Relaxed crystal structures

MgMoCo (P63/mmc), relaxed in r2SCAN:
{"group": "P6_3/mmc", "cell": {"a": 4.341, "c": 5.311}, "sites": [["Mg", "2a", 0, 0, 0], ["Mo", "2c", "1/3", "2/3", 0.25], ["Co", "2d", "1/3", "2/3", 0.75]]}

MgMoCo (Imma), relaxed in r2SCAN:
{"group": "Imma", "cell": {"a": 5.22, "b": 4.952, "c": 7.163}, "sites": [["Mg", "4e", 0, 0.25, 0.3788], ["Mo", "4a", 0, 0, 0], ["Co", "4d", 0.25, 0.25, 0.75]]}

MgMoCo (P4/nmm), relaxed in r2SCAN:
{"group": "P4/nmm", "origin": 2, "cell": {"a": 3.079, "c": 9.994}, "sites": [["Mo", "2c", 0.25, 0.25, 0.0795], ["Co", "2c", 0.25, 0.25, 0.786], ["Mg", "2c", 0.25, 0.25, 0.3816]]}

MgMoCo (Pc), relaxed in r2SCAN:
{"group": "Pc", "cell": {"a": 63.235, "b": 4.439, "c": 4.511, "beta": 90.02}, "sites": [["Mo", "2a", 0, 0.25, 0], ["Mo", "2a", 0.0226, 0.7501, -0.0003], ["Mo", "2a", 0.0481, 0.25, -0.0001], ["Mo", "2a", 0.0724, 0.75, -0.0002], ["Mo", "2a", 0.0977, 0.25, 0.0001], ["Mo", "2a", 0.1222, 0.7499, -0.0002], ["Mo", "2a", 0.1473, 0.2501, 0.0007], ["Mo", "2a", 0.172, 0.7499, 0.0003], ["Mo", "2a", 0.1969, 0.2497, 0.0006], ["Mo", "2a", 0.2217, 0.7501, 0], ["Mo", "2a", 0.2466, 0.2498, 0.0008], ["Mo", "2a", 0.2714, 0.7457, 0], ["Mo", "2a", 0.2955, 0.222, 0.0026], ["Co", "2a", 0.318, 0.6691, 0.006], ["Co", "2a", 0.3357, 0.1293, 0.0745], ["Co", "2a", 0.353, 0.5975, 0.206], ["Co", "2a", 0.3696, 0.0903, 0.336], ["Co", "2a", 0.3863, 0.5913, 0.472], ["Co", "2a", 0.4031, 0.0908, 0.6035], ["Co", "2a", 0.4197, 0.5908, 0.7365], ["Co", "2a", 0.4366, 0.091, 0.8725], ["Co", "2a", 0.453, 0.5925, 0.0015], ["Co", "2a", 0.4705, 0.0852, 0.1408], ["Co", "2a", 0.4859, 0.5909, 0.2697], ["Co", "2a", 0.5045, 0.1214, 0.4163], ["Co", "2a", 0.5191, 0.6514, 0.486], ["Mg", "2a", 0.5465, 0.2226, 0.5004], ["Mg", "2a", 0.5826, 0.7485, 0.4969], ["Mg", "2a", 0.6182, 0.2507, 0.4961], ["Mg", "2a", 0.6539, 0.7497, 0.496], ["Mg", "2a", 0.6896, 0.2499, 0.4965], ["Mg", "2a", 0.7255, 0.7501, 0.4972], ["Mg", "2a", 0.7612, 0.2499, 0.4978], ["Mg", "2a", 0.797, 0.7501, 0.4983], ["Mg", "2a", 0.8327, 0.2499, 0.4986], ["Mg", "2a", 0.8683, 0.75, 0.4989], ["Mg", "2a", 0.9035, 0.25, 0.4992], ["Mg", "2a", 0.9383, 0.75, 0.4996], ["Mg", "2a", 0.972, 0.2499, 0.4999]]}

MgMoCo (Pm), relaxed in r2SCAN:
{"group": "Pm", "cell": {"a": 62.745, "b": 4.639, "c": 4.403, "beta": 89.84}, "sites": [["Mo", "1a", 0, 0, 0], ["Mo", "1b", 0, 0.5, 0.5], ["Mo", "1a", 0.0225, 0, 0.499], ["Mo", "1b", 0.0225, 0.5, -0.0009], ["Mo", "1a", 0.0482, 0, -0.002], ["Mo", "1b", 0.0482, 0.5, 0.4981], ["Mo", "1a", 0.0725, 0, 0.4971], ["Mo", "1b", 0.0725, 0.5, -0.0029], ["Mo", "1a", 0.0979, 0, -0.0039], ["Mo", "1b", 0.0979, 0.5, 0.4961], ["Mo", "1a", 0.1225, 0, 0.4952], ["Mo", "1b", 0.1225, 0.5, -0.0048], ["Mo", "1a", 0.1477, 0, -0.0058], ["Mo", "1b", 0.1477, 0.5, 0.4942], ["Mo", "1a", 0.1724, 0, 0.4931], ["Mo", "1b", 0.1724, 0.5, -0.0068], ["Mo", "1a", 0.1975, 0, -0.0078], ["Mo", "1b", 0.1975, 0.5, 0.4922], ["Mo", "1a", 0.2223, 0, 0.4913], ["Mo", "1b", 0.2223, 0.5, -0.0087], ["Mo", "1a", 0.2473, 0, -0.01], ["Mo", "1b", 0.2474, 0.5, 0.4903], ["Mo", "1a", 0.272, 0, 0.4887], ["Mo", "1b", 0.2721, 0.5, -0.0099], ["Mo", "1a", 0.2968, 0, -0.0109], ["Mo", "1b", 0.2969, 0.5, 0.4893], ["Co", "1a", 0.3158, 0, 0.4907], ["Co", "1b", 0.3163, 0.5, 0.9867], ["Co", "1a", 0.3457, 0, 0.1897], ["Co", "1b", 0.3481, 0.5, 0.2422], ["Co", "2c", 0.3457, 0.2523, 0.7171], ["Co", "1a", 0.3774, 0, 0.5212], ["Co", "1b", 0.3801, 0.5, 0.5347], ["Co", "2c", 0.3789, 0.2505, 0.0243], ["Co", "1a", 0.4112, 0, 0.8372], ["Co", "1b", 0.4119, 0.5, 0.8431], ["Co", "2c", 0.4115, 0.2489, 0.3396], ["Co", "1a", 0.4442, 0, 0.1519], ["Co", "1b", 0.444, 0.5, 0.1535], ["Co", "2c", 0.4442, 0.2494, 0.6524], ["Co", "1a", 0.477, 0, 0.4652], ["Co", "1b", 0.4764, 0.5, 0.4625], ["Co", "2c", 0.4767, 0.2506, 0.9647], ["Co", "1a", 0.5092, 0, 0.7861], ["Co", "1b", 0.5089, 0.5, 0.7625], ["Co", "2c", 0.5093, 0.2496, 0.2743], ["Mg", "1a", 0.5458, 0, 0.5134], ["Mg", "1b", 0.5456, 0.5, 0.0283], ["Mg", "1a", 0.5825, 0, 0.0178], ["Mg", "1b", 0.5825, 0.5, 0.5196], ["Mg", "1a", 0.6184, 0, 0.5169], ["Mg", "1b", 0.6185, 0.5, 0.0171], ["Mg", "1a", 0.6542, 0, 0.0152], ["Mg", "1b", 0.6542, 0.5, 0.5152], ["Mg", "1a", 0.69, 0, 0.5135], ["Mg", "1b", 0.69, 0.5, 0.0135], ["Mg", "1a", 0.7257, 0, 0.0118], ["Mg", "1b", 0.7257, 0.5, 0.5118], ["Mg", "1a", 0.7615, 0, 0.5102], ["Mg", "1b", 0.7615, 0.5, 0.0102], ["Mg", "1a", 0.7973, 0, 0.0086], ["Mg", "1b", 0.7973, 0.5, 0.5085], ["Mg", "1a", 0.8329, 0, 0.5069], ["Mg", "1b", 0.8329, 0.5, 0.0069], ["Mg", "1a", 0.8685, 0, 0.0053], ["Mg", "1b", 0.8685, 0.5, 0.5053], ["Mg", "1a", 0.9038, 0, 0.5038], ["Mg", "1b", 0.9038, 0.5, 0.0038], ["Mg", "1a", 0.9385, 0, 0.0024], ["Mg", "1b", 0.9385, 0.5, 0.5024], ["Mg", "1a", 0.972, 0, 0.5011], ["Mg", "1b", 0.972, 0.5, 0.0011]]}

MgMoCo (Ama2), relaxed in r2SCAN:
{"group": "Ama2", "cell": {"a": 4.327, "b": 4.434, "c": 131.824}, "sites": [["Mo", "4b", 0.25, 0.2503, 0.0005], ["Mo", "4b", 0.25, 0.75, 0.0117], ["Mo", "4b", 0.25, 0.25, 0.024], ["Mo", "4b", 0.25, 0.75, 0.0358], ["Mo", "4b", 0.25, 0.25, 0.0481], ["Mo", "4b", 0.25, 0.75, 0.0601], ["Mo", "4b", 0.25, 0.25, 0.0723], ["Mo", "4b", 0.25, 0.75, 0.0843], ["Mo", "4b", 0.25, 0.2499, 0.0964], ["Mo", "4b", 0.25, 0.75, 0.1085], ["Mo", "4b", 0.25, 0.2498, 0.1206], ["Mo", "4b", 0.25, 0.7492, 0.1326], ["Mo", "4b", 0.25, 0.2431, 0.1445], ["Co", "4b", 0.25, 0.7232, 0.1553], ["Co", "4b", 0.25, 0.1911, 0.1648], ["Co", "4b", 0.25, 0.6671, 0.1738], ["Co", "4b", 0.25, 0.159, 0.1829], ["Co", "4b", 0.25, 0.6554, 0.1919], ["Co", "4b", 0.25, 0.1551, 0.201], ["Co", "4b", 0.25, 0.6552, 0.2099], ["Co", "4b", 0.25, 0.1535, 0.2192], ["Co", "4b", 0.25, 0.6523, 0.228], ["Co", "4b", 0.25, 0.1539, 0.2372], ["Co", "4b", 0.25, 0.671, 0.2459], ["Co", "4b", 0.25, 0.2123, 0.2556], ["Co", "4b", 0.25, 0.7343, 0.2643], ["Mg", "4b", 0.25, 0.2437, 0.2767], ["Mg", "4b", 0.25, 0.7497, 0.2943], ["Mg", "4b", 0.25, 0.2506, 0.3116], ["Mg", "4b", 0.25, 0.7497, 0.3291], ["Mg", "4b", 0.25, 0.25, 0.3467], ["Mg", "4b", 0.25, 0.75, 0.3642], ["Mg", "4b", 0.25, 0.25, 0.3818], ["Mg", "4b", 0.25, 0.75, 0.3993], ["Mg", "4b", 0.25, 0.2499, 0.4169], ["Mg", "4b", 0.25, 0.75, 0.4343], ["Mg", "4b", 0.25, 0.25, 0.4518], ["Mg", "4b", 0.25, 0.75, 0.4691], ["Mg", "4b", 0.25, 0.2502, 0.4863]]}

MgMoCo (Pc), relaxed in r2SCAN:
{"group": "Pc", "cell": {"a": 63.89, "b": 4.428, "c": 4.489, "beta": 90.66}, "sites": [["Mo", "2a", 0.9981, 0.2499, 0], ["Mo", "2a", 0.0225, 0.7501, 0.0032], ["Mo", "2a", 0.0469, 0.2501, 0.0073], ["Mo", "2a", 0.0716, 0.7499, 0.0108], ["Mo", "2a", 0.0963, 0.2499, 0.0149], ["Mo", "2a", 0.1211, 0.7499, 0.0183], ["Mo", "2a", 0.1456, 0.2502, 0.0228], ["Mo", "2a", 0.1704, 0.7499, 0.0264], ["Mo", "2a", 0.1949, 0.2497, 0.0306], ["Mo", "2a", 0.2197, 0.7501, 0.0337], ["Mo", "2a", 0.2442, 0.2498, 0.0385], ["Mo", "2a", 0.269, 0.7459, 0.0417], ["Mo", "2a", 0.2928, 0.2231, 0.0477], ["Co", "2a", 0.3153, 0.6702, 0.0539], ["Co", "2a", 0.3328, 0.1303, 0.1215], ["Co", "2a", 0.3502, 0.5981, 0.2542], ["Co", "2a", 0.3666, 0.0901, 0.3854], ["Co", "2a", 0.3833, 0.5915, 0.5248], ["Co", "2a", 0.3998, 0.091, 0.6558], ["Co", "2a", 0.4166, 0.5899, 0.7953], ["Co", "2a", 0.4328, 0.0922, 0.9275], ["Co", "2a", 0.4504, 0.5857, 0.0692], ["Co", "2a", 0.4655, 0.0917, 0.1992], ["Co", "2a", 0.4842, 0.6231, 0.3482], ["Co", "2a", 0.4986, 0.1488, 0.4124], ["Mg", "2a", 0.5263, 0.7249, 0.4292], ["Mg", "2a", 0.5623, 0.2493, 0.4315], ["Mg", "2a", 0.5978, 0.7507, 0.4363], ["Mg", "2a", 0.6333, 0.2497, 0.4417], ["Mg", "2a", 0.6688, 0.75, 0.4475], ["Mg", "2a", 0.7043, 0.25, 0.4534], ["Mg", "2a", 0.7398, 0.75, 0.4592], ["Mg", "2a", 0.7753, 0.2501, 0.4648], ["Mg", "2a", 0.8107, 0.7499, 0.4703], ["Mg", "2a", 0.8462, 0.25, 0.4759], ["Mg", "2a", 0.8814, 0.75, 0.4814], ["Mg", "2a", 0.9166, 0.25, 0.4869], ["Mg", "2a", 0.952, 0.75, 0.4925], ["Co", "2a", 0.9771, 0.2501, 0.4965]]}

MgMoCo (Pnma), relaxed in r2SCAN:
{"group": "Pnma", "cell": {"a": 6.667, "b": 3.999, "c": 6.865}, "sites": [["Mg", "4c", 0.0174, 0.25, 0.668], ["Mo", "4c", 0.1516, 0.25, 0.0774], ["Co", "4c", 0.802, 0.25, 0.1074]]}

MgMoCo (F-43m), relaxed in r2SCAN:
{"group": "F-43m", "cell": {"a": 5.733}, "sites": [["Mg", "4a", 0, 0, 0], ["Mo", "4b", 0.5, 0.5, 0.5], ["Co", "4c", 0.25, 0.25, 0.25]]}

MgMoCo (P4mm), relaxed in r2SCAN:
{"group": "P4mm", "cell": {"a": 3.087, "c": 40.74}, "sites": [["Mg", "1a", 0, 0, 0], ["Mg", "1a", 0, 0, 0.1132], ["Mg", "1a", 0, 0, 0.227], ["Mg", "1a", 0, 0, 0.3407], ["Mg", "1b", 0.5, 0.5, 0.0566], ["Mg", "1b", 0.5, 0.5, 0.17], ["Mg", "1b", 0.5, 0.5, 0.284], ["Mg", "1b", 0.5, 0.5, 0.3977], ["Mo", "1a", 0, 0, 0.51], ["Mo", "1a", 0, 0, 0.588], ["Mo", "1a", 0, 0, 0.6663], ["Mo", "1a", 0, 0, 0.9271], ["Mo", "1b", 0.5, 0.5, 0.4711], ["Mo", "1b", 0.5, 0.5, 0.5486], ["Mo", "1b", 0.5, 0.5, 0.6273], ["Mo", "1b", 0.5, 0.5, 0.7045], ["Co", "1a", 0, 0, 0.4379], ["Co", "1a", 0, 0, 0.7396], ["Co", "1a", 0, 0, 0.8008], ["Co", "1a", 0, 0, 0.8615], ["Co", "1b", 0.5, 0.5, 0.7705], ["Co", "1b", 0.5, 0.5, 0.8304], ["Co", "1b", 0.5, 0.5, 0.8918], ["Co", "1b", 0.5, 0.5, 0.9604]]}
